Relaxed point defects in BaY2O4 (Pnma)

Each is one defect in a periodic cell, named by the atoms that it adds and removes. Nearby atoms may have rearranged, and its site needn't be the most stable one. Unless it was free, the lattice is the bulk crystal's, which may come from another functional.

O in place of one Ba atom (Ba11O49Y24, charge -4), loosely relaxed in r2SCAN:
84
Lattice="0 -10.3655 0 -10.4118 0 0 0 0 -12.1266" pbc="T T T"
O -9.267 -7.701 -11.993
O -9.212 -4.324 -11.955
O -9.296 -0.919 -12.031
O -5.843 -0.934 -11.355
O -5.891 -7.687 -11.276
O -5.93 -4.322 -11.254
Y -0.798 -7.789 -10.819
Y -4.422 -6.041 -10.833
Y -0.756 -4.299 -10.822
Y -4.455 -2.597 -10.839
Y -0.836 -0.833 -10.836
Y -4.688 -9.498 -10.702
O -3.022 -7.755 -10.298
Ba -7.851 -6.218 -10.296
O -3.043 -0.876 -10.274
O -2.997 -4.306 -10.233
Ba -7.864 -2.106 -10.232
O -0.319 -9.512 -9.476
O -0.191 -6.044 -9.517
O -0.189 -2.548 -9.507
O -7.573 -10.178 -8.993
O -5.389 -6.023 -8.722
O -5.433 -2.556 -8.723
O -4.974 -9.407 -8.534
Ba -2.489 -9.488 -7.851
Ba -2.687 -6.042 -7.92
O -8.266 -4.332 -7.928
Ba -2.716 -2.553 -7.917
O -8.216 -7.591 -7.754
Y -9.252 -9.613 -7.738
Y -6.135 -0.738 -7.519
Y -5.994 -7.779 -7.445
Y -9.711 -6.06 -7.382
Y -6.061 -4.285 -7.394
Y -9.743 -2.674 -7.329
O -0.825 -7.644 -6.962
O -8.297 -1.156 -6.995
O -0.814 -0.982 -6.968
O -0.851 -4.349 -6.936
O -3.984 -4.321 -6.289
O -4.013 -0.875 -6.256
O -3.988 -7.724 -6.243
O -6.39 -9.445 -5.878
O -6.381 -6.027 -5.843
O -6.349 -2.712 -5.791
O -9.713 -9.475 -5.248
O -9.709 -6.03 -5.133
O -9.78 -2.699 -5.07
Y -4.397 -9.503 -4.807
Y -0.762 -7.806 -4.765
Y -4.408 -2.584 -4.764
Y -0.753 -0.854 -4.764
Y -4.408 -6.046 -4.745
Y -0.842 -4.342 -4.695
Ba -7.815 -0.9 -4.422
Ba -7.803 -7.802 -4.334
Ba -7.787 -4.343 -4.263
O -2.191 -9.514 -4.162
O -2.213 -6.077 -4.074
O -2.203 -2.582 -4.088
O -5.004 -0.845 -3.454
O -5.021 -7.78 -3.444
O -5.014 -4.322 -3.418
O -10.225 -7.798 -2.653
O -10.225 -0.837 -2.662
O -10.285 -4.335 -2.631
O -7.375 -9.484 -2.022
O -7.401 -6.04 -1.976
O -7.4 -2.598 -1.988
Ba -2.569 -7.786 -1.809
Ba -2.592 -4.318 -1.811
Ba -2.57 -0.845 -1.824
Y -5.987 -7.778 -1.364
Y -9.611 -2.589 -1.356
Y -5.987 -0.843 -1.413
Y -9.621 -6.052 -1.343
Y -6.009 -4.31 -1.343
Y -9.521 -9.497 -1.247
O -4.474 -6.032 -0.951
O -4.469 -2.614 -0.969
O -4.506 -9.483 -0.93
O -1.181 -9.492 -0.24
O -1.232 -6.026 -0.229
O -1.232 -2.603 -0.241

O in place of one Ba atom (Ba11O49Y24, charge -3, atomic moments summing to 0.8 μB), loosely relaxed in r2SCAN:
84
Lattice="0 -10.3655 0 -10.4118 0 0 0 0 -12.1266" pbc="T T T"
O -9.267 -7.703 -11.991
O -9.211 -4.318 -11.952
O -9.281 -0.923 -12.017
O -5.887 -7.696 -11.276
O -5.859 -0.92 -11.321
O -5.93 -4.309 -11.249
Y -0.805 -7.785 -10.819
Y -4.425 -6.035 -10.824
Y -0.77 -4.305 -10.831
Y -4.433 -2.582 -10.838
Y -0.811 -0.829 -10.822
Y -4.638 -9.492 -10.741
O -3.027 -7.752 -10.276
Ba -7.851 -6.229 -10.308
Ba -7.849 -2.312 -10.311
O -3.034 -0.864 -10.258
O -2.999 -4.305 -10.216
O -0.357 -9.493 -9.456
O -0.193 -6.044 -9.512
O -0.185 -2.56 -9.509
O -7.76 -0.046 -8.871
O -5.384 -6.027 -8.712
O -5.409 -2.562 -8.716
O -5.116 -9.431 -8.583
Ba -2.568 -9.488 -7.879
Ba -2.663 -6.05 -7.915
O -8.257 -4.316 -7.937
Ba -2.705 -2.559 -7.915
O -8.222 -7.638 -7.813
Y -9.455 -9.538 -7.601
Y -6.074 -0.784 -7.462
Y -6.001 -7.766 -7.419
Y -9.682 -6.053 -7.395
Y -6.044 -4.291 -7.399
Y -9.746 -2.665 -7.371
O -8.287 -1.084 -7.1
O -0.756 -7.719 -6.979
O -0.825 -4.341 -6.95
O -0.794 -0.926 -6.98
O -3.987 -7.73 -6.255
O -3.985 -4.318 -6.292
O -4.013 -0.864 -6.266
O -6.377 -9.448 -5.861
O -6.387 -6.022 -5.844
O -6.347 -2.659 -5.818
O -9.703 -9.478 -5.242
O -9.702 -6.029 -5.149
O -9.757 -2.662 -5.117
Y -4.39 -9.492 -4.778
Y -0.761 -7.796 -4.756
Y -4.402 -2.581 -4.755
Y -0.763 -0.853 -4.757
Y -4.402 -6.038 -4.748
Y -0.819 -4.332 -4.702
Ba -7.81 -0.877 -4.401
Ba -7.792 -7.786 -4.303
Ba -7.78 -4.319 -4.273
O -2.184 -9.504 -4.155
O -2.2 -6.066 -4.101
O -2.194 -2.577 -4.108
O -5.005 -7.768 -3.439
O -5.014 -4.314 -3.428
O -5.001 -0.845 -3.449
O -10.213 -7.793 -2.661
O -10.217 -0.833 -2.669
O -10.267 -4.327 -2.647
O -7.369 -9.483 -2.024
O -7.395 -6.039 -1.976
O -7.396 -2.59 -1.979
Ba -2.559 -7.777 -1.811
Ba -2.588 -4.311 -1.819
Ba -2.561 -0.841 -1.813
Y -5.979 -7.775 -1.362
Y -9.616 -2.58 -1.358
Y -5.986 -0.84 -1.396
Y -9.617 -6.049 -1.343
Y -6.003 -4.308 -1.344
Y -9.516 -9.496 -1.243
O -4.469 -2.604 -0.961
O -4.495 -9.484 -0.932
O -4.472 -6.024 -0.945
O -1.175 -9.492 -0.232
O -1.231 -6.021 -0.234
O -1.232 -2.6 -0.239

O in place of one Ba atom (Ba11O49Y24, charge +1, atomic moments summing to 0.9 μB), loosely relaxed in r2SCAN:
84
Lattice="0 -10.3655 0 -10.4118 0 0 0 0 -12.1266" pbc="T T T"
O -9.275 -0.935 -12.004
O -9.173 -4.327 -11.934
O -8.952 -7.794 -11.848
O -6.584 -7.989 -11.372
O -5.852 -0.938 -11.282
O -7.885 -8.573 -11.156
O -5.92 -4.304 -11.202
Y -0.741 -4.314 -10.807
Y -4.424 -2.596 -10.815
Y -0.794 -0.846 -10.813
Y -4.57 -9.606 -10.717
Y -0.897 -7.804 -10.717
Y -4.383 -5.939 -10.725
O -3.095 -7.772 -10.263
Ba -7.834 -2.221 -10.263
O -3.045 -0.832 -10.282
O -2.987 -4.35 -10.235
Ba -7.865 -5.915 -10.144
O -0.182 -6.066 -9.474
O -0.189 -2.579 -9.493
O -0.352 -9.51 -9.431
O -5.43 -6.075 -8.747
O -5.346 -2.584 -8.692
O -5.28 -9.509 -8.629
Ba -2.62 -9.52 -7.857
O -8.224 -4.333 -7.921
Ba -2.634 -2.596 -7.894
Ba -2.626 -6.064 -7.838
O -8.22 -0.936 -7.82
O -8.232 -7.717 -7.734
Y -9.572 -9.516 -7.518
Y -6.015 -7.8 -7.396
Y -6.002 -4.303 -7.374
Y -9.652 -2.617 -7.383
Y -5.996 -0.864 -7.376
Y -9.664 -6.06 -7.341
O -0.732 -0.894 -6.96
O -0.753 -7.762 -6.935
O -0.765 -4.332 -6.937
O -3.987 -7.77 -6.264
O -3.971 -4.326 -6.264
O -3.969 -0.898 -6.238
O -6.363 -9.526 -5.855
O -6.362 -6.029 -5.857
O -6.362 -2.62 -5.836
O -9.7 -9.521 -5.209
O -9.706 -6.049 -5.115
O -9.703 -2.619 -5.14
Y -4.367 -9.526 -4.75
Y -0.773 -7.804 -4.693
Y -4.376 -6.051 -4.743
Y -0.795 -4.326 -4.701
Y -4.379 -2.606 -4.702
Y -0.774 -0.874 -4.73
Ba -7.804 -7.8 -4.377
Ba -7.756 -4.33 -4.261
Ba -7.779 -0.881 -4.305
O -2.173 -9.516 -4.1
O -2.18 -6.069 -4.091
O -2.183 -2.605 -4.06
O -4.995 -7.789 -3.469
O -4.985 -4.357 -3.381
O -4.967 -0.863 -3.398
O -10.212 -0.864 -2.65
O -10.188 -7.807 -2.583
O -10.238 -4.353 -2.628
O -7.381 -9.53 -2.067
O -7.395 -6.055 -2.006
O -7.385 -2.606 -1.953
Ba -2.59 -4.367 -1.788
Ba -2.57 -0.869 -1.785
Ba -2.542 -7.801 -1.747
Y -5.985 -7.803 -1.538
Y -9.569 -6.001 -1.395
Y -5.986 -0.871 -1.366
Y -9.525 -9.602 -1.325
Y -6.013 -4.328 -1.312
Y -9.598 -2.611 -1.33
O -4.539 -9.435 -0.852
O -4.469 -2.637 -0.932
O -4.573 -6.165 -0.788
O -1.105 -9.448 -0.189
O -1.09 -6.128 -0.18
O -1.222 -2.634 -0.215

O in place of one Y atom (Ba12O49Y23, charge +1, atomic moments summing to 1.7 μB), loosely relaxed in r2SCAN:
84
Lattice="0 -10.3655 0 -10.4118 0 0 0 0 -12.1266" pbc="T T T"
O -9.249 -4.334 -11.975
O -9.242 -7.796 -11.891
O -9.246 -0.877 -11.918
O -5.943 -7.781 -11.207
O -5.907 -4.327 -11.241
O -5.947 -0.869 -11.213
Y -0.858 -7.703 -10.861
Y -0.875 -0.985 -10.894
Y -4.499 -9.514 -10.769
Y -4.438 -6.058 -10.782
Y -0.796 -4.342 -10.797
Y -4.431 -2.604 -10.793
Ba -7.81 -2.6 -10.404
Ba -7.819 -6.053 -10.34
O -3.021 -7.792 -10.198
O -2.995 -4.321 -10.228
O -3.03 -0.876 -10.216
Ba -7.932 -9.518 -9.935
O -0.211 -6.078 -9.501
O -0.205 -2.599 -9.501
O -0.292 -9.727 -9.232
O -5.389 -9.485 -8.661
O -5.32 -6.023 -8.672
O -5.258 -2.615 -8.665
O -8.01 -1.174 -8.182
O -8.08 -7.542 -8.143
O -8.214 -4.358 -7.989
Ba -2.653 -5.963 -7.889
Ba -2.63 -2.564 -7.912
O -10.312 -9.89 -7.848
Ba -2.707 -9.372 -7.844
Y -9.519 -2.652 -7.495
Y -6.022 -7.737 -7.369
Y -9.625 -6.152 -7.429
Y -6.001 -4.31 -7.387
Y -5.965 -0.886 -7.392
O -0.604 -0.627 -7.238
O -0.705 -4.288 -6.988
O -0.897 -7.644 -6.899
O -3.972 -4.291 -6.253
O -3.902 -0.853 -6.266
O -3.994 -7.738 -6.228
O -6.38 -9.51 -5.832
O -6.394 -6.016 -5.82
O -6.386 -2.582 -5.833
O -9.757 -2.471 -5.26
O -9.698 -6.049 -5.164
O -9.743 -9.445 -4.89
Y -0.772 -4.291 -4.767
Y -4.402 -9.485 -4.717
Y -0.849 -7.684 -4.695
Y -4.394 -6.025 -4.725
Y -4.377 -2.59 -4.737
Y -0.804 -0.86 -4.63
Ba -7.792 -4.296 -4.275
Ba -7.736 -0.849 -4.283
Ba -7.756 -7.745 -4.248
O -2.189 -9.487 -4.115
O -2.187 -5.987 -4.085
O -2.168 -2.566 -4.109
O -5.009 -7.762 -3.406
O -5.029 -4.3 -3.427
O -5.02 -0.86 -3.423
O -10.207 -4.314 -2.673
O -10.271 -0.843 -2.655
O -10.226 -7.812 -2.643
O -7.398 -9.507 -1.961
O -7.403 -6.054 -1.941
O -7.407 -2.589 -1.934
Ba -2.614 -7.805 -1.802
Ba -2.58 -4.335 -1.826
Ba -2.636 -0.857 -1.795
Y -5.969 -4.326 -1.357
Y -9.603 -2.607 -1.352
Y -9.56 -9.506 -1.255
Y -5.998 -7.786 -1.315
Y -9.594 -6.05 -1.347
Y -6.005 -0.859 -1.326
O -4.496 -9.507 -0.891
O -4.479 -6.061 -0.905
O -4.485 -2.587 -0.914
O -1.215 -6.088 -0.202
O -1.223 -2.615 -0.227
O -1.181 -9.515 -0.109

O in place of one Y atom (Ba12O49Y23, charge -1), loosely relaxed in r2SCAN:
84
Lattice="0 -10.3655 0 -10.4118 0 0 0 0 -12.1266" pbc="T T T"
O -9.233 -7.753 -11.961
O -9.231 -4.324 -11.979
O -9.227 -0.873 -11.947
O -5.957 -7.744 -11.226
O -5.919 -4.318 -11.25
O -5.947 -0.889 -11.226
Y -0.859 -7.759 -10.876
Y -0.846 -0.844 -10.864
Y -4.438 -6.051 -10.805
Y -0.791 -4.306 -10.827
Y -4.422 -2.591 -10.807
Y -4.565 -9.497 -10.735
Ba -7.811 -2.577 -10.402
Ba -7.834 -6.062 -10.345
O -2.995 -4.306 -10.267
O -3.046 -0.86 -10.264
O -3.054 -7.77 -10.244
Ba -8.188 -9.508 -9.737
O -0.377 -9.485 -9.643
O -0.206 -6.045 -9.542
O -0.221 -2.543 -9.478
O -5.411 -9.489 -8.665
O -5.325 -6.007 -8.69
O -5.213 -2.632 -8.664
O -7.952 -1.227 -8.18
O -8.048 -7.494 -8.082
O -8.221 -4.33 -7.97
Ba -2.366 -9.362 -7.9
Ba -2.663 -5.935 -7.916
Ba -2.605 -2.524 -7.91
Y -5.963 -7.739 -7.394
Y -9.663 -6.146 -7.443
Y -6.014 -4.312 -7.395
Y -9.517 -2.607 -7.446
Y -5.922 -0.887 -7.413
O -0.716 -4.246 -6.983
O -0.933 -7.491 -6.875
O -0.623 -0.711 -6.812
O -9.873 -10.126 -6.695
O -3.973 -4.288 -6.253
O -3.964 -7.747 -6.236
O -3.869 -0.875 -6.248
O -6.368 -9.526 -5.858
O -6.369 -6.024 -5.821
O -6.374 -2.59 -5.831
O -9.819 -9.621 -5.299
O -9.662 -6.05 -5.161
O -9.7 -2.565 -5.171
Y -4.374 -9.496 -4.769
Y -0.744 -4.342 -4.77
Y -0.856 -7.707 -4.748
Y -4.39 -6.042 -4.738
Y -4.391 -2.595 -4.732
Y -0.849 -0.962 -4.526
Ba -7.765 -7.788 -4.324
Ba -7.77 -4.326 -4.267
Ba -7.745 -0.873 -4.319
O -2.175 -9.512 -4.084
O -2.176 -6.028 -4.08
O -2.183 -2.639 -4.068
O -5.017 -7.776 -3.431
O -5.014 -4.313 -3.426
O -5.017 -0.856 -3.429
O -10.134 -7.827 -2.737
O -10.199 -4.31 -2.681
O -10.182 -0.842 -2.659
O -7.387 -9.502 -2.029
O -7.395 -6.046 -1.985
O -7.395 -2.59 -1.96
Ba -2.602 -7.785 -1.82
Ba -2.567 -4.317 -1.826
Ba -2.649 -0.84 -1.736
Y -9.608 -6.06 -1.378
Y -5.973 -4.323 -1.36
Y -9.547 -9.489 -1.274
Y -6.012 -7.782 -1.333
Y -9.602 -2.598 -1.342
Y -6.026 -0.849 -1.332
O -4.528 -9.498 -0.888
O -4.494 -6.056 -0.926
O -4.498 -2.583 -0.926
O -1.212 -9.49 -0.312
O -1.212 -6.028 -0.283
O -1.211 -2.598 -0.261

O in place of one Y atom (Ba12O49Y23, charge -3), loosely relaxed in r2SCAN:
84
Lattice="0 -10.3655 0 -10.4118 0 0 0 0 -12.1266" pbc="T T T"
O -9.237 -4.32 -11.955
O -9.235 -0.862 -11.957
O -9.234 -7.773 -11.949
O -5.926 -4.317 -11.285
O -5.949 -0.886 -11.258
O -5.948 -7.746 -11.243
Y -0.857 -7.779 -10.885
Y -0.86 -0.87 -10.894
Y -4.437 -6.047 -10.824
Y -0.802 -4.321 -10.836
Y -4.446 -2.582 -10.838
Y -4.527 -9.502 -10.726
Ba -7.831 -6.056 -10.358
Ba -7.84 -2.579 -10.36
O -3.055 -7.763 -10.279
O -3.019 -4.32 -10.324
O -3.06 -0.873 -10.286
Ba -8.157 -9.498 -9.813
O -0.354 -9.51 -9.667
O -0.221 -6.07 -9.553
O -0.218 -2.577 -9.565
O -5.503 -9.497 -8.723
O -5.325 -5.999 -8.723
O -5.354 -2.622 -8.735
O -8.047 -1.168 -8.169
O -8.036 -7.468 -8.143
O -8.237 -4.316 -8.018
Ba -2.698 -2.665 -7.968
Ba -2.651 -6.055 -7.937
Ba -2.092 -9.537 -7.754
Y -5.971 -7.746 -7.429
Y -9.643 -6.102 -7.437
Y -6.062 -4.313 -7.42
Y -9.664 -2.511 -7.441
Y -5.987 -0.881 -7.432
O -0.724 -4.343 -7.005
O -0.87 -7.498 -6.862
O -0.995 -1.278 -6.887
O -3.968 -7.736 -6.272
O -3.992 -4.317 -6.274
O -3.999 -0.879 -6.279
O -9.683 -10.013 -5.886
O -6.359 -9.468 -5.878
O -6.361 -6.009 -5.861
O -6.371 -2.6 -5.862
O -9.626 -2.637 -5.15
O -9.62 -6.011 -5.147
Y -4.362 -9.492 -4.83
Y -4.362 -6.029 -4.773
Y -0.745 -4.285 -4.793
Y -4.368 -2.575 -4.776
Y -0.779 -7.679 -4.721
Y -0.739 -0.872 -4.744
O -9.614 -9.306 -4.555
Ba -7.677 -7.68 -4.271
Ba -7.769 -4.272 -4.274
Ba -7.761 -0.814 -4.347
O -2.163 -9.486 -4.221
O -2.173 -5.999 -4.092
O -2.176 -2.607 -4.098
O -4.978 -7.768 -3.439
O -5.002 -4.31 -3.447
O -4.989 -0.842 -3.447
O -10.211 -4.316 -2.663
O -10.264 -7.729 -2.595
O -10.258 -0.904 -2.613
O -7.378 -9.493 -2
O -7.384 -2.592 -1.956
O -7.381 -6.047 -1.944
Ba -2.554 -4.316 -1.856
Ba -2.584 -0.853 -1.86
Ba -2.588 -7.781 -1.845
Y -5.962 -4.318 -1.385
Y -9.608 -2.588 -1.353
Y -5.996 -0.842 -1.358
Y -9.582 -9.498 -1.341
Y -5.984 -7.795 -1.328
Y -9.612 -6.039 -1.346
O -4.483 -2.581 -0.953
O -4.504 -9.497 -0.893
O -4.481 -6.052 -0.943
O -1.226 -9.501 -0.328
O -1.227 -6.03 -0.273
O -1.226 -2.611 -0.281

O in place of one Y atom (Ba12O49Y23, charge -5), loosely relaxed in r2SCAN:
84
Lattice="0 -10.3655 0 -10.4118 0 0 0 0 -12.1266" pbc="T T T"
O -9.182 -7.676 -12.045
O -9.17 -4.27 -12.001
O -9.232 -0.884 -12.049
O -5.874 -7.674 -11.293
O -5.896 -4.275 -11.297
O -5.855 -0.884 -11.324
Y -0.772 -7.741 -10.91
Y -4.397 -6.011 -10.86
Y -0.712 -4.284 -10.871
Y -4.376 -2.554 -10.865
Y -0.777 -0.805 -10.901
Y -4.604 -9.459 -10.784
Ba -7.802 -6.148 -10.387
O -2.947 -4.307 -10.353
Ba -7.797 -2.382 -10.397
O -3.019 -0.793 -10.386
O -3.015 -7.726 -10.324
O -0.446 -9.453 -9.647
O -0.126 -6.033 -9.584
O -0.145 -2.536 -9.585
O -5.266 -5.977 -8.758
O -5.255 -2.58 -8.757
O -5.233 -9.468 -8.662
O -7.957 -7.317 -8.071
Ba -2.59 -5.992 -7.954
O -8.19 -4.275 -8.004
Ba -2.568 -2.546 -8.004
O -7.988 -1.26 -8.026
Ba -2.482 -9.452 -7.935
Ba -9.233 -9.458 -7.698
Y -5.902 -7.703 -7.472
Y -9.657 -2.591 -7.46
Y -9.603 -5.982 -7.434
Y -5.991 -4.27 -7.432
Y -5.902 -0.871 -7.441
O -0.651 -4.365 -7.103
O -0.67 -0.841 -7.077
O -0.788 -7.589 -6.975
O -4.016 -4.408 -6.353
O -3.947 -7.719 -6.294
O -3.977 -0.722 -6.314
O -6.436 -9.448 -5.959
O -6.358 -6.007 -5.864
O -6.234 -2.575 -5.871
O -2.076 -2.612 -5.666
O -9.617 -6.01 -5.192
O -9.612 -2.568 -5.198
O -9.683 -9.455 -5.09
Y -4.376 -9.463 -4.809
Y -0.713 -7.766 -4.785
Y -4.362 -5.998 -4.784
Y -0.842 -4.194 -4.788
Y -4.101 -2.558 -4.789
Y -0.845 -0.922 -4.822
Ba -7.758 -7.738 -4.323
Ba -7.734 -4.264 -4.333
Ba -7.778 -0.829 -4.337
O -2.193 -9.459 -4.184
O -2.162 -6.001 -4.141
O -4.997 -7.742 -3.467
O -4.946 -4.277 -3.469
O -4.946 -0.811 -3.479
O -2.102 -2.526 -3.353
O -10.195 -7.729 -2.671
O -10.136 -4.306 -2.732
O -10.119 -0.786 -2.706
O -7.334 -9.468 -2.078
O -7.352 -5.999 -2.033
O -7.365 -2.55 -2.01
Ba -2.539 -7.73 -1.884
Ba -2.554 -4.33 -1.761
Ba -2.55 -0.753 -1.759
Y -5.976 -7.743 -1.376
Y -9.56 -6.004 -1.4
Y -5.95 -4.272 -1.409
Y -9.636 -2.539 -1.445
Y -5.942 -0.821 -1.422
Y -9.483 -9.463 -1.308
O -4.492 -6.032 -0.977
O -4.476 -2.564 -0.965
O -4.521 -9.427 -0.944
O -1.114 -9.418 -0.321
O -1.148 -6.013 -0.282
O -1.176 -2.579 -0.243

O in place of one Y atom (Ba12O49Y23, charge -2, atomic moments summing to 0.9 μB), loosely relaxed in r2SCAN:
84
Lattice="0 -10.3655 0 -10.4118 0 0 0 0 -12.1266" pbc="T T T"
O -9.233 -7.763 -11.954
O -9.235 -4.324 -11.974
O -9.232 -0.867 -11.949
O -5.931 -4.318 -11.268
O -5.958 -7.748 -11.23
O -5.953 -0.879 -11.233
Y -0.862 -7.769 -10.877
Y -0.859 -0.861 -10.871
Y -4.446 -6.046 -10.811
Y -0.801 -4.316 -10.84
Y -4.445 -2.583 -10.815
Y -4.54 -9.497 -10.721
Ba -7.834 -2.578 -10.372
O -3.058 -7.761 -10.256
Ba -7.84 -6.058 -10.347
O -3.013 -4.315 -10.297
O -3.058 -0.868 -10.261
Ba -8.162 -9.495 -9.768
O -0.361 -9.497 -9.658
O -0.219 -6.055 -9.551
O -0.22 -2.575 -9.541
O -5.447 -9.489 -8.683
O -5.331 -6.001 -8.701
O -5.315 -2.628 -8.7
O -8.019 -1.185 -8.174
O -8.045 -7.472 -8.099
O -8.244 -4.309 -7.989
Ba -2.652 -6.007 -7.921
Ba -2.656 -2.608 -7.93
Ba -2.233 -9.476 -7.823
Y -5.974 -7.742 -7.404
Y -9.658 -6.115 -7.438
Y -6.057 -4.311 -7.402
Y -9.623 -2.517 -7.435
Y -5.972 -0.879 -7.416
O -0.725 -4.301 -6.989
O -0.887 -7.523 -6.867
O -0.917 -1.107 -6.864
O -9.474 -10.093 -6.287
O -3.966 -7.742 -6.254
O -3.992 -4.305 -6.263
O -3.972 -0.874 -6.265
O -6.367 -9.489 -5.852
O -6.371 -6.019 -5.829
O -6.376 -2.593 -5.836
O -9.651 -6.023 -5.151
O -9.653 -2.609 -5.143
O -9.676 -9.437 -5.04
Y -4.368 -9.493 -4.798
Y -4.383 -6.031 -4.755
Y -0.746 -4.303 -4.779
Y -4.379 -2.58 -4.76
Y -0.836 -7.664 -4.734
Y -0.794 -0.935 -4.697
Ba -7.728 -7.738 -4.287
Ba -7.776 -4.303 -4.269
Ba -7.738 -0.856 -4.298
O -2.148 -9.498 -4.185
O -2.184 -5.999 -4.083
O -2.171 -2.592 -4.088
O -4.995 -7.77 -3.432
O -5.005 -4.305 -3.433
O -5.001 -0.848 -3.435
O -10.171 -7.797 -2.697
O -10.216 -4.316 -2.666
O -10.197 -0.855 -2.662
O -7.38 -9.495 -2.007
O -7.389 -6.045 -1.961
O -7.39 -2.586 -1.952
Ba -2.604 -7.786 -1.829
Ba -2.571 -4.312 -1.834
Ba -2.607 -0.845 -1.819
Y -9.613 -6.055 -1.366
Y -5.971 -4.316 -1.371
Y -9.611 -2.586 -1.356
Y -9.56 -9.499 -1.297
Y -5.996 -7.786 -1.326
Y -5.999 -0.842 -1.332
O -4.512 -9.494 -0.886
O -4.49 -6.053 -0.929
O -4.493 -2.578 -0.93
O -1.217 -9.496 -0.319
O -1.223 -6.039 -0.29
O -1.222 -2.596 -0.28

O in place of one Y atom (Ba12O49Y23, charge -4, atomic moments summing to 0.9 μB), loosely relaxed in r2SCAN:
84
Lattice="0 -10.3655 0 -10.4118 0 0 0 0 -12.1266" pbc="T T T"
O -9.207 -7.675 -12.042
O -9.17 -4.275 -11.998
O -9.235 -0.884 -12.045
O -5.859 -7.673 -11.31
O -5.893 -4.278 -11.297
O -5.851 -0.885 -11.322
Y -0.79 -7.742 -10.909
Y -4.391 -6.009 -10.862
Y -0.716 -4.282 -10.869
Y -4.38 -2.556 -10.861
Y -0.786 -0.808 -10.898
Y -4.597 -9.459 -10.788
Ba -7.797 -6.166 -10.379
Ba -7.798 -2.385 -10.394
O -3.016 -0.815 -10.351
O -3.019 -7.726 -10.315
O -2.945 -4.291 -10.333
O -0.463 -9.455 -9.649
O -0.145 -6.028 -9.58
O -0.162 -2.536 -9.579
O -5.262 -5.979 -8.756
O -5.224 -9.46 -8.662
O -5.249 -2.579 -8.749
O -7.97 -7.319 -8.052
Ba -2.59 -5.995 -7.958
O -8.198 -4.277 -8.016
Ba -2.578 -2.551 -7.963
O -7.99 -1.248 -8.036
Ba -2.484 -9.449 -7.935
Ba -9.25 -9.46 -7.708
Y -5.909 -7.702 -7.471
Y -9.611 -5.976 -7.451
Y -6.003 -4.279 -7.456
Y -9.634 -2.587 -7.459
Y -5.913 -0.855 -7.465
O -0.672 -4.332 -7.072
O -0.697 -0.884 -7.053
O -0.785 -7.585 -6.975
O -4.017 -4.367 -6.357
O -3.942 -7.717 -6.295
O -3.985 -0.757 -6.318
O -6.422 -9.448 -5.956
O -6.343 -5.998 -5.867
O -6.26 -2.575 -5.87
O -2.068 -2.604 -5.503
O -9.62 -5.997 -5.196
O -9.594 -2.573 -5.196
O -9.681 -9.458 -5.093
Y -4.368 -9.461 -4.818
Y -0.714 -7.763 -4.792
Y -4.352 -5.998 -4.793
Y -0.761 -4.261 -4.773
Y -4.237 -2.557 -4.806
Y -0.765 -0.86 -4.809
Ba -7.754 -7.733 -4.328
Ba -7.716 -4.271 -4.326
Ba -7.76 -0.828 -4.341
O -2.181 -9.465 -4.19
O -2.149 -5.996 -4.141
O -4.982 -7.741 -3.477
O -4.96 -4.271 -3.477
O -2.118 -2.526 -3.513
O -4.963 -0.818 -3.49
O -10.19 -7.73 -2.679
O -10.147 -4.297 -2.723
O -10.134 -0.801 -2.699
O -7.33 -9.467 -2.076
O -7.348 -6.002 -2.023
O -7.352 -2.548 -2.012
Ba -2.53 -7.739 -1.89
Ba -2.556 -4.328 -1.773
Ba -2.554 -0.754 -1.765
Y -5.96 -7.745 -1.389
Y -9.564 -6.009 -1.398
Y -5.954 -4.272 -1.396
Y -9.598 -2.543 -1.423
Y -5.945 -0.818 -1.407
Y -9.485 -9.461 -1.301
O -4.495 -9.44 -0.955
O -4.468 -6.018 -0.987
O -4.455 -2.564 -0.976
O -1.135 -9.431 -0.331
O -1.169 -6.002 -0.291
O -1.184 -2.579 -0.281
